Relaxed structures from a DFT study of an O vacancy in amorphous InGaZnO4 (cooled at 270 K/ps)

They can include metastable forms and reference structures, such as a clean host or a free molecule. Learned potentials proposed many of the starting structures, and made any amorphous part.

A periodic cell (Ga24In24O95Zn24, charge +2), relaxed in r2SCAN:
167
Lattice="12.8965 0 0 0 12.8965 0 0 0 12.8965" pbc="T T T"
O 0.612 0.528 0.046
O 12.273 7.103 0.034
In 8.657 0.521 0.126
In 0.468 8.892 0.103
In 0.011 2.508 0.235
O 0.624 4.631 0.157
O 6.172 2.563 0.388
Zn 5.422 4.519 0.527
In 3.41 11.087 0.479
Ga 3.191 7.479 0.553
O 5.264 10.305 0.737
O 6.839 5.829 0.887
O 10.444 9.575 0.884
Ga 0.25 11.911 0.933
O 9.896 6.021 1.088
Zn 8.578 10.066 1.082
In 11.834 5.315 1.174
O 4.862 7.584 1.207
O 8.862 2.112 1.453
O 4.301 0.092 1.645
Zn 3.37 1.901 1.563
In 6.252 11.948 1.607
O 11.601 3.294 1.7
O 4.048 3.975 1.741
In 2.081 4.658 1.698
O 1.799 11.26 1.69
O 8.423 11.92 1.721
O 1.941 6.768 1.763
O 1.507 2.537 1.878
O 7.221 8.904 1.891
O 11.815 11.781 2.133
In 6.992 2.585 2.243
O 0.057 9.023 2.312
Zn 5.199 9.276 2.486
Ga 10.253 2.511 2.572
Ga 11.271 9.916 2.607
Zn 6.315 6.255 2.712
Zn 9.993 6.788 2.95
Zn 0.481 7.251 3.049
O 6.711 0.704 3.073
O 11.848 6.018 3.192
O 3.377 9.084 3.151
Zn 1.675 10.027 3.155
O 10.453 0.85 3.478
O 8.159 6.431 3.522
O 9.972 8.665 3.452
O 6.494 4.039 3.579
Zn 7.995 8.429 3.605
O 5.609 11.161 3.578
O 4.63 6.289 3.734
O 2.08 4.42 3.822
In 8.553 12.664 3.755
In 4.701 0.235 3.883
O 3.605 2.061 3.855
In 4.372 4.17 3.9
In 1.317 2.228 3.972
O 9.666 3.523 4.028
Ga 11.899 12.497 3.984
O 0.819 0.089 4.122
Ga 3.42 7.628 4.195
O 11.27 10.79 4.295
O 8.292 10.734 4.517
Zn 11.497 4.716 4.641
O 12.322 2.942 4.747
O 1.565 7.296 4.734
O 6.356 8.651 4.707
In 8.13 4.841 4.885
Ga 6.53 10.468 5.037
O 1.263 10.207 5.074
O 3.481 12.315 5.398
O 8.491 0.929 5.532
In 10.363 1.888 5.454
In 9.961 9.731 5.467
Ga 1.68 11.995 5.471
In 2.032 5.319 5.657
O 11.757 8.319 5.725
O 11.52 0.162 5.843
O 5.488 1.167 5.806
Ga 0.663 8.655 5.863
Zn 3.748 2.176 5.992
O 3.895 4.196 6.019
O 10.192 5.456 5.99
O 6.678 5.89 5.98
Ga 5.762 7.434 5.993
O 3.946 7.71 5.99
O 1.648 2.309 6.122
O 0.08 5.043 6.438
Ga 7.154 1.769 6.475
O 9.091 8.055 6.535
Ga 12.875 3.137 6.639
O 7.955 3.54 6.628
Ga 10.689 7.117 6.629
O 6.313 11.053 6.743
Zn 4.841 12.294 6.804
O 11.073 2.845 7.122
O 9.636 10.785 7.248
O 1.277 12.398 7.207
O 1.16 8.156 7.57
In 11.19 12.057 7.572
Zn 6.772 4.929 7.672
O 2.444 5.684 7.704
Zn 3.087 7.668 7.699
O 6.21 7.954 7.75
Zn 1.879 1.296 7.939
In 9.711 4.272 7.854
Zn 7.848 11.022 7.94
Ga 3.743 4.277 8.007
Ga 8.041 7.557 7.966
O 3.724 2.334 8.057
O 6.875 1.557 8.233
In 0.397 6.239 8.198
O 8.402 5.818 8.43
O 11.387 7.156 8.364
O 0.554 2.837 8.487
O 12.398 10.678 8.648
O 4.32 12.688 8.642
O 5.214 5.101 8.676
Ga 1.139 11.498 8.818
Ga 5.216 1.425 8.883
O 10.705 0.45 9.14
O 7.915 8.885 9.281
O 3.866 7.93 9.421
Ga 5.747 8.619 9.471
In 12.01 8.831 9.5
O 2.483 10.465 9.485
O 1.077 0.277 9.637
O 10.468 3.53 9.63
O 7.931 11.91 9.608
In 11.99 1.942 9.843
Ga 1.281 3.852 9.925
O 3.043 4.246 9.888
Ga 4.013 11.397 9.903
O 0.31 5.368 10.048
O 5.474 10.34 10.097
Ga 9.205 0.147 10.174
In 4.466 6.074 10.483
O 5.399 1.901 10.623
Zn 2.482 8.767 10.56
O 0.64 8.221 10.775
Ga 8.718 8.8 10.889
O 5.948 7.55 10.986
O 10.535 9.148 10.95
O 8.512 1.658 11.113
O 0.858 2.537 11.11
Zn 6.885 11.297 11.124
Ga 9.724 3.117 11.241
Zn 3.995 3.201 11.19
In 1.998 0.71 11.432
Zn 6.852 3.059 11.41
O 5.364 4.534 11.536
O 3.584 12.169 11.561
Zn 0.862 6.257 11.678
O 8.439 4.234 11.847
O 9.804 12.256 11.782
O 11.189 2.228 11.872
O 2.866 6.454 11.926
O 8.681 7.353 12.068
O 7.763 9.832 12.112
Zn 10.874 10.768 12.136
Zn 5.134 0.967 12.403
O 12.776 10.755 12.407
O 3.354 1.925 12.466
O 6.682 12.672 12.53
O 2.574 9.121 12.672
Ga 8.418 5.704 12.893
Zn 10.454 7.808 12.858
In 6.439 8.223 12.894

A periodic cell (Ga24In24O95Zn24, charge +2), relaxed in HSE06:
167
Lattice="12.8965 0 0 0 12.8965 0 0 0 12.8965" pbc="T T T"
O 0.576 0.507 0.017
In 8.349 0.698 0.064
O 12.243 7.083 0.052
Zn 10.389 7.786 0.1
In 0.424 8.888 0.061
O 6.482 2.131 0.227
In 12.886 2.493 0.21
O 0.635 4.601 0.169
Ga 8.38 5.626 0.184
Ga 3.131 7.433 0.484
In 3.359 11.059 0.468
Zn 5.141 5.169 0.609
O 5.184 10.24 0.828
O 4.887 7.128 0.854
Ga 0.183 11.896 0.915
O 10.345 9.57 0.982
Zn 8.485 10.131 1.15
In 11.849 5.283 1.188
O 9.922 6 1.164
O 7.006 5.093 1.277
Zn 3.344 1.816 1.513
O 8.829 2.144 1.544
In 6.132 12.069 1.538
O 1.731 11.209 1.637
O 11.616 3.273 1.705
O 4.089 3.924 1.712
In 2.084 4.566 1.722
O 1.98 6.672 1.733
O 8.254 12.005 1.662
O 4.173 12.892 1.7
O 1.502 2.484 1.863
O 7.125 8.88 1.935
In 6.923 2.855 2.066
O 11.774 11.764 2.142
O 0.061 8.975 2.277
Ga 10.25 2.53 2.589
Ga 11.298 9.9 2.636
Zn 5.298 9.446 2.716
Zn 6.441 6.014 2.943
O 6.592 0.877 2.956
Zn 10.083 6.784 3.045
Zn 0.533 7.213 3.008
O 3.449 8.969 3.015
Zn 1.723 9.963 3.092
O 11.904 5.987 3.2
O 10.447 0.861 3.476
O 9.977 8.675 3.518
O 8.248 6.409 3.603
Zn 8.028 8.39 3.585
O 5.668 11.255 3.607
In 8.444 12.856 3.616
O 6.476 3.962 3.741
O 4.634 6.216 3.65
O 3.542 2.052 3.849
O 2.068 4.377 3.829
In 4.704 0.294 3.901
In 4.347 4.103 3.905
In 1.306 2.175 3.973
Ga 11.874 12.487 3.987
O 0.804 0.063 4.114
O 9.741 3.561 4.078
Ga 3.471 7.566 4.143
O 11.446 10.725 4.334
O 8.4 10.912 4.463
Zn 11.516 4.699 4.669
O 1.633 7.255 4.689
O 6.441 8.767 4.715
O 12.36 2.929 4.765
In 8.173 4.8 4.949
O 1.402 10.145 5.014
Ga 6.682 10.591 5.022
O 8.448 1.032 5.44
Ga 1.667 11.954 5.45
O 3.452 12.371 5.434
In 10.366 1.869 5.456
In 10.001 9.834 5.465
In 2.028 5.301 5.652
O 11.821 8.31 5.7
O 11.494 0.166 5.827
O 5.455 1.224 5.769
Ga 0.718 8.635 5.811
O 6.707 5.958 5.938
O 4.029 7.746 5.915
Zn 3.694 2.166 6.004
O 3.866 4.19 6.01
O 10.22 5.508 6.018
Ga 5.844 7.535 5.988
O 1.624 2.212 6.157
Ga 7.121 1.804 6.432
O 0.109 5.027 6.465
Ga 12.878 3.121 6.643
Ga 10.73 7.178 6.636
O 9.169 8.168 6.585
O 7.915 3.564 6.691
O 6.402 11.202 6.692
Zn 4.857 12.341 6.805
O 11.058 2.863 7.112
O 9.726 10.944 7.197
O 1.071 12.246 7.164
O 1.24 8.131 7.495
Zn 3.151 7.656 7.623
In 11.368 12.088 7.598
Zn 6.766 5.05 7.662
O 2.473 5.68 7.688
O 6.279 8.023 7.728
In 9.706 4.318 7.82
Zn 7.955 11.441 7.789
Zn 1.844 1.222 7.935
O 3.746 2.342 8.041
Ga 3.756 4.272 8.008
Ga 8.107 7.63 7.986
O 6.861 1.308 8.132
In 0.436 6.282 8.191
O 8.423 5.872 8.388
O 11.436 7.208 8.371
O 0.538 2.817 8.487
O 5.227 5.083 8.707
O 4.328 12.681 8.657
Ga 5.224 1.434 8.848
O 12.387 10.648 8.784
Ga 1.177 11.387 8.815
O 10.852 0.452 9.204
O 3.91 7.899 9.357
O 7.906 8.75 9.429
Ga 5.786 8.616 9.466
O 2.53 10.366 9.453
O 1.328 0.182 9.562
O 10.408 3.632 9.604
In 11.896 8.835 9.62
O 8.148 11.896 9.593
In 11.911 2.118 9.815
Ga 1.304 3.829 9.907
O 3.053 4.237 9.887
Ga 4.009 11.365 9.89
O 0.314 5.336 9.998
O 5.497 10.341 10.046
Ga 9.356 0.152 10.259
O 5.415 2.048 10.536
In 4.461 6.095 10.464
Zn 2.471 8.647 10.52
O 0.593 8.223 10.781
O 8.56 1.689 11.03
O 5.887 7.603 11.027
Ga 8.641 8.638 11.043
Zn 6.993 11.245 10.972
O 0.863 2.5 11.078
O 10.452 9.033 11.105
Zn 3.975 3.235 11.245
Ga 9.662 3.187 11.21
In 1.978 0.677 11.421
Zn 6.76 3.24 11.502
O 3.542 12.102 11.554
O 5.266 4.613 11.698
Zn 0.777 6.228 11.656
O 11.196 2.419 11.826
O 8.406 4.322 11.819
O 2.771 6.539 11.774
O 9.735 12.348 11.942
O 7.745 9.839 12.149
Zn 5.149 0.911 12.16
O 8.487 7.321 12.347
Zn 10.716 10.78 12.254
O 3.391 1.849 12.423
O 12.645 10.726 12.425
O 6.545 12.497 12.388
O 2.543 9.092 12.699
In 6.252 8.475 12.893

A periodic cell (Ga24In24O95Zn24), relaxed in r2SCAN:
167
Lattice="12.8965 0 0 0 12.8965 0 0 0 12.8965" pbc="T T T"
O 0.608 0.546 0.045
O 12.29 7.076 0.049
In 8.717 0.355 0.096
O 0.611 4.633 0.113
In 6.298 8.168 0.073
In 0.425 8.887 0.118
In 12.892 2.536 0.175
O 6.197 2.435 0.348
Zn 5.479 4.428 0.431
Ga 3.115 7.424 0.549
In 3.433 11.028 0.52
O 6.878 5.85 0.684
O 10.526 9.527 0.715
O 5.236 10.119 0.806
Zn 8.638 9.895 0.902
Ga 0.217 11.902 0.86
O 9.891 5.974 1.118
In 11.892 5.348 1.235
O 4.736 7.519 1.315
O 8.945 1.986 1.359
Zn 3.38 1.89 1.492
O 4.405 12.895 1.52
O 11.562 3.316 1.619
O 4.095 3.974 1.648
In 2.135 4.694 1.643
O 1.774 11.295 1.633
In 6.323 11.72 1.627
O 1.819 6.778 1.746
O 8.518 11.721 1.665
O 1.498 2.604 1.782
O 7.341 8.785 1.791
In 7.071 2.331 2.195
O 11.882 11.706 2.157
O 12.86 9.061 2.33
Ga 10.264 2.506 2.546
Ga 11.134 9.94 2.549
Zn 6.656 5.92 2.574
Zn 4.97 9.032 2.628
O 6.848 0.452 3.023
Zn 10.043 6.799 2.97
Zn 1.436 10.179 3.145
O 11.921 6.073 3.223
Zn 0.563 7.362 3.163
O 9.985 8.674 3.344
O 6.692 3.883 3.437
O 3.151 9.25 3.363
O 10.493 0.892 3.453
O 5.461 11.074 3.543
O 3.553 1.978 3.564
O 8.239 6.439 3.608
Zn 8.005 8.5 3.586
O 5.114 5.978 3.7
In 8.74 12.399 3.738
In 4.729 0.184 3.829
In 4.503 3.966 3.819
O 2.2 4.476 3.785
In 1.335 2.295 3.87
O 0.744 0.17 4.015
O 9.681 3.46 4.026
Ga 11.842 12.544 3.974
O 10.603 11.115 4.104
O 6.053 8.563 4.455
O 8.073 10.499 4.586
O 12.361 2.951 4.678
Zn 11.642 4.785 4.694
In 8.231 4.781 4.924
O 1.347 7.648 4.988
Ga 3.023 8.67 5.047
Ga 6.295 10.336 5.025
O 0.848 10.436 5.069
Ga 5.589 6.898 5.205
O 5.506 1.549 5.311
O 3.35 12.485 5.324
Ga 1.526 12.178 5.443
O 8.563 0.767 5.498
In 10.385 1.904 5.483
In 2.313 5.557 5.548
In 9.807 9.982 5.747
O 3.838 7.129 5.774
O 11.49 8.555 5.802
O 11.617 0.191 5.891
Zn 3.723 2.053 5.93
O 10.171 5.524 5.854
O 1.674 2.177 6.029
O 3.968 4.096 5.957
O 6.922 6.099 6.143
Ga 0.371 8.904 6.062
Ga 7.101 1.691 6.188
O 0.254 5.047 6.236
Ga 0.079 3.16 6.538
O 7.771 3.408 6.503
Ga 10.494 7.198 6.553
O 8.926 8.171 6.55
O 3.239 9.587 6.612
O 5.92 11.099 6.601
Zn 3.972 11.391 6.851
O 11.124 3.071 7.038
O 1.54 12.334 7.273
In 10.851 11.872 7.453
Zn 3.835 7.959 7.622
Zn 6.833 4.687 7.666
O 2.487 5.612 7.668
Ga 7.636 7.368 7.655
O 5.842 7.968 7.788
O 0.669 8.268 7.785
O 6.707 0.994 7.864
Zn 1.876 1.272 7.904
Ga 3.759 4.216 7.918
O 3.728 2.205 7.994
In 10.125 4.659 8.048
In 0.489 6.184 8.035
Zn 6.906 11.897 7.958
O 11.257 6.712 8.207
O 8.378 5.735 8.34
O 0.594 2.793 8.41
O 5.26 4.957 8.629
O 12.303 10.691 8.594
O 4.316 12.406 8.604
Ga 5.125 1.196 8.76
Ga 1.029 11.473 8.833
O 10.63 0.408 9.001
O 7.771 8.519 9.23
In 12.092 8.703 9.327
O 3.793 7.814 9.532
O 7.922 11.793 9.516
Ga 5.838 8.511 9.589
O 2.353 10.455 9.602
O 0.934 0.254 9.671
O 10.616 3.479 9.681
In 12.051 1.781 9.79
O 3.077 4.13 9.829
Ga 1.29 3.831 9.859
O 0.367 5.376 9.939
Ga 3.958 11.257 9.99
Ga 9.194 0.056 10.094
O 5.452 10.238 10.193
O 5.453 1.694 10.488
In 4.425 5.954 10.461
Zn 2.386 8.676 10.507
O 10.521 9.144 10.619
Ga 8.768 8.534 10.705
O 0.57 8.17 10.826
O 8.519 1.553 11.044
O 0.87 2.53 11.064
Zn 4.074 3.037 11.055
O 5.887 7.407 11.099
Zn 6.978 11.118 11.111
Ga 9.784 2.976 11.229
In 1.983 0.67 11.425
Zn 6.89 2.896 11.379
O 5.422 4.378 11.437
Zn 0.833 6.218 11.641
O 3.566 12.117 11.595
O 9.766 12.1 11.662
O 11.204 1.999 11.834
O 9.048 7.055 11.752
O 8.496 4.068 11.87
Zn 10.915 10.625 11.881
O 2.861 6.292 11.993
O 7.81 9.557 11.983
O 12.782 10.754 12.332
Zn 5.16 0.803 12.42
O 3.403 1.852 12.404
O 6.74 12.491 12.523
O 2.534 9.072 12.692
Ga 8.51 5.631 12.776
Zn 10.475 7.709 12.861

A periodic cell (Ga24In24O95Zn24), relaxed in HSE06:
167
Lattice="12.8965 0 0 0 12.8965 0 0 0 12.8965" pbc="T T T"
In 8.696 0.345 0.104
O 0.599 0.549 0.053
O 0.611 4.622 0.135
O 12.309 7.074 0.052
In 6.293 8.176 0.075
In 0.426 8.889 0.111
In 12.89 2.534 0.178
O 6.201 2.445 0.355
Zn 5.476 4.429 0.434
Ga 3.109 7.417 0.54
In 3.437 11.029 0.519
O 6.89 5.835 0.682
O 10.519 9.525 0.713
O 5.232 10.135 0.83
Zn 8.63 9.892 0.914
Ga 0.224 11.902 0.875
O 9.902 5.969 1.102
In 11.887 5.336 1.225
O 4.731 7.529 1.292
O 8.937 1.964 1.361
O 4.404 0.01 1.536
Zn 3.372 1.891 1.499
O 11.541 3.307 1.598
O 4.076 3.977 1.646
O 1.79 11.307 1.632
In 6.308 11.738 1.641
In 2.121 4.678 1.668
O 1.837 6.754 1.745
O 8.494 11.718 1.674
O 1.487 2.598 1.805
O 7.337 8.763 1.784
In 7.074 2.327 2.195
O 11.901 11.692 2.178
O 12.872 9.057 2.319
Ga 10.26 2.492 2.54
Zn 6.675 5.915 2.572
Zn 4.967 9.023 2.63
Ga 11.144 9.933 2.551
O 6.852 0.462 3.023
Zn 10.05 6.784 2.967
Zn 0.571 7.351 3.147
Zn 1.448 10.171 3.133
O 11.932 6.057 3.201
O 9.99 8.663 3.306
O 10.488 0.879 3.446
O 6.673 3.872 3.422
O 3.157 9.245 3.381
O 3.553 1.988 3.587
O 8.248 6.424 3.607
Zn 8.018 8.497 3.579
O 5.478 11.097 3.557
O 5.123 5.981 3.69
In 8.738 12.396 3.74
In 4.724 0.188 3.837
In 4.494 3.985 3.804
O 2.208 4.481 3.797
In 1.333 2.283 3.885
O 0.733 0.166 4.048
O 9.652 3.431 4.014
Ga 11.831 12.54 3.99
O 10.602 11.105 4.111
O 6.059 8.568 4.451
O 8.09 10.501 4.598
O 12.363 2.952 4.67
Zn 11.656 4.792 4.699
In 8.231 4.778 4.921
O 1.341 7.643 4.99
Ga 6.311 10.337 5.021
Ga 3.01 8.665 5.06
O 0.86 10.417 5.074
Ga 5.588 6.902 5.19
O 5.499 1.508 5.326
O 3.35 12.448 5.312
Ga 1.536 12.153 5.447
O 8.559 0.771 5.489
In 10.371 1.91 5.471
In 2.319 5.548 5.558
O 10.159 5.539 5.808
O 3.838 7.125 5.771
O 11.467 8.56 5.799
In 9.809 10.007 5.78
O 11.585 0.205 5.895
Zn 3.733 2.086 5.92
O 1.671 2.208 6.031
O 3.983 4.11 5.952
Ga 0.347 8.889 6.047
O 6.922 6.117 6.13
Ga 7.097 1.688 6.18
O 0.256 5.047 6.231
Ga 0.065 3.167 6.532
O 7.731 3.413 6.472
Ga 10.48 7.194 6.54
O 8.931 8.19 6.569
O 3.247 9.584 6.615
O 5.948 11.072 6.611
Zn 4.008 11.383 6.84
O 11.103 3.104 7.002
O 1.519 12.354 7.268
In 10.869 11.888 7.465
Zn 6.821 4.707 7.647
Zn 3.872 7.978 7.619
O 2.461 5.584 7.66
Ga 7.645 7.375 7.66
O 5.859 7.97 7.81
O 0.617 8.254 7.777
O 6.704 0.999 7.86
Zn 1.871 1.289 7.89
Ga 3.754 4.216 7.922
O 3.733 2.207 7.986
In 0.473 6.176 8.029
Zn 6.922 11.914 7.957
In 10.136 4.673 8.051
O 11.246 6.657 8.171
O 8.383 5.731 8.312
O 0.566 2.788 8.41
O 5.25 4.958 8.632
O 12.321 10.713 8.601
O 4.331 12.402 8.611
Ga 5.125 1.198 8.757
Ga 1.048 11.493 8.835
O 10.646 0.4 9.023
O 7.777 8.504 9.248
In 12.117 8.746 9.339
O 3.799 7.806 9.528
O 7.934 11.803 9.525
Ga 5.851 8.512 9.605
O 2.36 10.459 9.598
O 0.957 0.262 9.684
O 10.6 3.462 9.659
In 12.052 1.785 9.801
O 3.067 4.119 9.821
Ga 1.283 3.824 9.851
O 0.373 5.373 9.931
Ga 3.96 11.261 9.996
Ga 9.206 0.056 10.113
O 5.447 10.236 10.206
O 5.452 1.703 10.48
In 4.427 5.959 10.457
Zn 2.395 8.672 10.505
O 10.528 9.159 10.595
Ga 8.782 8.536 10.712
O 0.571 8.186 10.822
O 8.525 1.55 11.054
O 0.871 2.532 11.067
Zn 4.071 3.038 11.054
O 5.875 7.415 11.114
Zn 6.984 11.115 11.113
Ga 9.781 2.973 11.213
In 1.974 0.67 11.443
Zn 6.888 2.91 11.382
O 5.402 4.388 11.441
Zn 0.831 6.214 11.636
O 3.542 12.105 11.601
O 9.771 12.114 11.685
O 11.218 2.026 11.816
O 9.068 7.057 11.75
O 8.505 4.076 11.853
Zn 10.908 10.623 11.894
O 2.854 6.32 11.963
O 7.814 9.552 11.985
Zn 5.165 0.82 12.423
O 3.4 1.843 12.4
O 12.775 10.751 12.358
O 6.733 12.49 12.533
O 2.524 9.072 12.71
Ga 8.514 5.634 12.764
Zn 10.488 7.701 12.876

A periodic cell (Ga24In24O95Zn24), relaxed in r2SCAN:
167
Lattice="12.8965 0 0 0 12.8965 0 0 0 12.8965" pbc="T T T"
In 8.292 0.581 0.034
In 6.257 8.231 0.033
O 0.62 0.581 0.053
O 2.428 9.096 0.077
O 6.515 1.925 0.16
In 12.867 2.535 0.227
O 0.644 4.583 0.2
In 3.285 11.029 0.494
Zn 5.18 5.244 0.638
O 7.043 6.2 0.621
Ga 2.982 7.429 0.604
O 10.435 9.577 0.745
O 5.068 10.085 0.842
Zn 8.559 10.099 0.874
Ga 0.134 11.961 0.878
O 9.964 6.135 1.04
O 4.707 7.204 1.087
In 11.915 5.385 1.202
Zn 3.439 1.858 1.312
In 6.135 11.813 1.544
O 11.516 3.338 1.641
O 8.266 11.907 1.606
O 4.158 12.87 1.613
O 8.812 1.833 1.681
O 4.16 3.849 1.691
In 2.169 4.59 1.735
O 1.67 11.36 1.685
O 7.212 8.994 1.757
O 1.611 2.485 1.876
O 1.841 6.651 1.861
In 6.909 2.718 2.106
O 11.71 11.799 2.083
O 12.866 9.018 2.255
Zn 7.094 5.346 2.398
Ga 11.209 9.936 2.525
Ga 10.228 2.52 2.589
Zn 5.07 9.139 2.639
O 6.496 0.715 3.015
Zn 10.146 6.806 2.978
Zn 1.484 10.067 3.067
O 11.946 6.056 3.228
Zn 0.583 7.355 3.173
Zn 7.949 8.226 3.311
O 3.229 9.166 3.31
O 9.901 8.696 3.353
O 10.494 0.867 3.517
O 5.516 5.755 3.534
O 8.37 6.278 3.548
O 5.516 11.067 3.544
In 8.453 12.839 3.567
In 4.535 0.06 3.753
O 2.305 4.392 3.857
In 1.389 2.231 3.976
In 4.579 3.938 3.951
Ga 11.86 12.491 3.974
O 0.79 0.091 4.1
O 3.7 1.952 4.085
O 9.774 3.551 4.092
O 11.285 10.762 4.254
O 6.257 8.553 4.373
O 8.246 10.875 4.4
O 6.613 3.301 4.609
O 12.39 2.954 4.692
Zn 11.574 4.742 4.671
Ga 6.558 10.376 4.928
Ga 5.717 6.849 4.987
O 1.401 7.581 5.003
Ga 3.062 8.689 5.04
In 8.258 4.783 5.056
O 1.189 10.246 5.095
In 9.824 9.781 5.338
O 8.451 1.034 5.429
O 3.479 12.314 5.44
In 10.402 1.895 5.476
O 3.953 7.043 5.509
Ga 1.644 12.043 5.465
In 2.3 5.559 5.562
O 11.556 8.457 5.843
O 11.508 0.146 5.864
Ga 7.113 2.156 5.997
O 10.207 5.486 5.999
Zn 3.736 2.108 6.107
O 1.629 2.232 6.102
O 3.963 4.128 6.096
O 6.922 6.078 6.134
Ga 0.424 8.834 6.082
O 0.254 5.074 6.297
O 8.914 8.097 6.394
Ga 0.051 3.198 6.574
O 3.471 9.436 6.648
Ga 10.5 7.187 6.668
O 6.263 10.804 6.655
O 5.644 1.478 6.839
O 8.056 3.531 6.947
Zn 4.347 11.19 6.877
O 11.132 2.96 7.08
O 9.521 10.739 7.172
O 1.273 12.423 7.204
Zn 3.929 7.615 7.477
In 11.011 12.035 7.544
Ga 7.665 7.439 7.598
O 2.543 5.813 7.669
Zn 6.801 4.867 7.816
O 5.872 7.839 7.81
Zn 1.746 1.3 7.924
O 0.798 8.313 7.851
Zn 7.744 10.75 7.931
Ga 3.704 4.279 8.005
In 9.837 4.419 7.96
In 0.445 6.216 8.073
O 3.471 2.281 8.165
O 11.292 6.949 8.323
O 8.392 5.908 8.417
O 0.532 2.884 8.475
O 12.285 10.691 8.525
O 4.265 12.403 8.528
Ga 5.004 1.212 8.565
O 5.226 4.94 8.78
Ga 0.985 11.532 8.782
O 10.618 0.447 9.114
O 7.774 8.839 9.089
In 11.929 8.761 9.302
O 3.786 7.781 9.435
O 7.793 11.966 9.436
Ga 5.724 8.507 9.529
O 2.311 10.504 9.457
Zn 2.099 8.592 9.64
O 0.857 0.284 9.655
O 10.546 3.547 9.675
In 12.003 1.882 9.817
Ga 1.267 3.865 9.925
O 3.033 4.271 9.898
Ga 3.911 11.26 9.925
O 0.343 5.41 9.97
Ga 9.116 0.098 10.131
O 5.368 10.21 10.13
O 5.493 1.813 10.23
In 4.365 6.018 10.551
Ga 8.737 8.627 10.631
O 10.451 9.354 10.634
O 0.54 8.272 10.699
O 8.461 1.664 10.959
Zn 4.132 3.108 10.977
O 5.933 7.424 11.02
Zn 6.948 11.075 10.952
O 0.871 2.552 11.111
Ga 9.734 3.026 11.22
In 1.944 0.688 11.383
O 9.204 7.097 11.53
O 3.458 12.073 11.54
Zn 6.811 3.149 11.559
Zn 0.841 6.281 11.62
O 5.312 4.476 11.738
O 11.19 2.111 11.837
O 9.535 12.211 11.77
Zn 5.2 0.766 11.99
O 8.507 4.135 11.96
O 2.777 6.316 12.016
O 7.767 9.56 11.951
Zn 10.776 10.811 11.958
O 3.497 1.805 12.244
O 12.674 10.861 12.309
O 6.49 12.286 12.374
Ga 8.587 5.796 12.66
Zn 10.516 7.816 12.775
In 0.383 8.975 12.822
O 12.341 7.107 12.863
